Relaxed structures: Al(111) on KCl(110) (rock salt structure)

The metal film is strained to fit the substrate, and the learned potential PET-MAD placed it. DFT then relaxed the substrate's upper half and the film's two nearest planes, with the rest of the film rigid.

The substrate's slab alone (16 Cl and 16 K atoms), relaxed in r2SCAN+rVV10:
32
Lattice="4.4089 6.2352 0 -13.2268 6.2352 0 0 0 27.8969" pbc="T T F"
K -2.206 3.114 5.544
K 2.203 3.114 5.544
Cl -11.02 6.231 5.5
Cl -6.611 6.231 5.5
Cl -2.202 6.231 5.5
Cl 2.207 6.231 5.5
K -6.615 9.35 5.544
K -2.206 9.35 5.544
K 0 0 7.645
Cl -4.409 3.118 7.645
Cl 0 3.118 7.645
K -8.818 6.235 7.645
K -4.409 6.235 7.645
K 0 6.235 7.645
Cl -8.818 9.353 7.645
Cl -4.409 9.353 7.645
K -6.609 3.118 9.927
K -2.246 3.118 9.891
K 2.2 3.12 9.945
Cl -11.022 6.238 9.906
Cl -6.611 6.236 9.905
Cl -2.204 6.234 9.904
Cl 2.203 6.238 9.903
K -6.608 9.355 9.937
K 0.001 0.023 11.992
Cl 0.001 3.119 12.038
K -8.819 6.226 11.989
K -4.41 6.249 11.99
K 0.005 6.215 11.992
Cl -4.383 9.357 11.996
Cl -4.408 3.115 12.061
Cl -8.812 9.358 12.059

The substrate's slab alone (16 Cl and 16 K atoms), relaxed in r2SCAN+rVV10:
32
Lattice="4.4089 6.2352 0 -13.2268 6.2352 0 0 0 27.8969" pbc="T T F"
K -2.206 3.114 5.544
K 2.203 3.114 5.544
Cl -11.02 6.231 5.5
Cl -6.611 6.231 5.5
Cl -2.202 6.231 5.5
Cl 2.207 6.231 5.5
K -6.615 9.35 5.544
K -2.206 9.35 5.544
K 0 0 7.645
Cl -4.409 3.118 7.645
Cl 0 3.118 7.645
K -8.818 6.235 7.645
K -4.409 6.235 7.645
K 0 6.235 7.645
Cl -8.818 9.353 7.645
Cl -4.409 9.353 7.645
K -6.613 3.118 9.85
K -2.204 3.118 9.85
K 2.204 3.118 9.85
Cl -11.022 6.235 9.85
Cl -6.613 6.235 9.85
Cl -2.204 6.235 9.85
Cl 2.204 6.235 9.85
K -6.613 9.353 9.85
K 0.001 0 11.95
K -8.817 6.235 11.95
K -4.408 6.235 11.95
K 0.001 6.235 11.95
Cl -4.411 3.113 11.988
Cl -0.002 3.113 11.988
Cl -8.82 9.348 11.988
Cl -4.411 9.348 11.988

The strained film alone (64 Al atoms), relaxed in r2SCAN+rVV10:
64
Lattice="4.4089 6.2352 0 -13.2268 6.2352 0 0 0 27.8969" pbc="T T F"
Al 0.074 0.601 14.18
Al -1.855 2.549 14.18
Al 0.9 3.329 14.18
Al -6.54 3.719 14.18
Al -3.784 4.498 14.18
Al -1.028 5.277 14.18
Al -8.469 5.667 14.18
Al 1.727 6.057 14.18
Al -5.713 6.446 14.18
Al -2.957 7.226 14.18
Al -10.397 7.616 14.18
Al -0.202 8.005 14.18
Al -7.642 8.395 14.18
Al -4.886 9.174 14.18
Al -9.571 10.343 14.18
Al -6.815 11.123 14.18
Al -1.493 0.988 16.515
Al -3.422 2.936 16.515
Al -0.666 3.716 16.515
Al -8.106 4.106 16.515
Al 2.089 4.495 16.515
Al -5.351 4.885 16.515
Al -2.595 5.664 16.515
Al -10.035 6.054 16.515
Al 0.16 6.444 16.515
Al -7.28 6.833 16.515
Al -4.524 7.613 16.515
Al -11.964 8.003 16.515
Al -1.769 8.392 16.515
Al -9.209 8.782 16.515
Al -6.453 9.561 16.515
Al -8.382 11.51 16.515
Al -0.325 2.133 18.829
Al -5.009 3.302 18.829
Al -2.254 4.082 18.829
Al 0.502 4.861 18.829
Al -6.938 5.251 18.829
Al 3.257 5.641 18.829
Al -4.183 6.03 18.829
Al -11.623 6.42 18.829
Al -1.427 6.81 18.829
Al -8.867 7.199 18.829
Al 1.328 7.589 18.829
Al -6.112 7.979 18.829
Al -3.356 8.758 18.829
Al -10.796 9.148 18.829
Al -8.041 9.927 18.829
Al -5.285 10.707 18.829
Al 0.042 0.574 21.133
Al -1.886 2.523 21.133
Al 0.869 3.302 21.133
Al -6.571 3.692 21.133
Al -3.815 4.471 21.133
Al -1.06 5.251 21.133
Al -8.5 5.641 21.133
Al 1.696 6.03 21.133
Al -5.744 6.42 21.133
Al -2.989 7.199 21.133
Al -10.429 7.589 21.133
Al -0.233 7.979 21.133
Al -7.673 8.368 21.133
Al -4.918 9.148 21.133
Al -9.602 10.317 21.133
Al -6.846 11.096 21.133
